Relaxed surfaces of KNbSe2 (P63/mmc)

Miller indices refer to the conventional cell with roughly a = 3.6 Å, c = 16.2 Å. A slab's termination, or an adsorbate's site, needn't be the most stable one. Unless it was free, the lattice is the bulk crystal's, which may come from another functional.

A (0001) slab (4 K, 4 Nb and 8 Se atoms), relaxed in r2SCAN:
16
Lattice="3.6282 0 0 0 6.2842 0 0 0 31.6248" pbc="T T F"
K 0 6.27 7.984
Se 0 2.13 10.179
Se 1.814 5.202 10.21
Nb 1.814 1.054 11.78
Nb 0 4.183 11.809
Se 0 2.085 13.405
Se 1.814 5.247 13.415
K 0 0 15.824
K 1.814 3.142 15.801
Se 1.814 1.057 18.22
Se 0 4.18 18.209
Nb 0 2.088 19.844
Nb 1.814 5.243 19.816
Se 1.814 1.013 21.446
Se 0 4.224 21.415
K 1.814 3.156 23.641

A (0001) slab (2 K, 2 Nb and 4 Se atoms), relaxed in r2SCAN with the first 3 atoms held:
8
Lattice="3.6282 0 0 -1.8141 3.1421 0 0 0 29.2233" pbc="T T F"
Nb 1.814 1.047 11.796
Se 0 2.095 13.411
K 0 0 15.812
K 0 0 7.816
Se 0 2.095 10.178
Se 1.814 1.047 18.19
Nb 0 2.095 19.819
Se 1.814 1.047 21.399
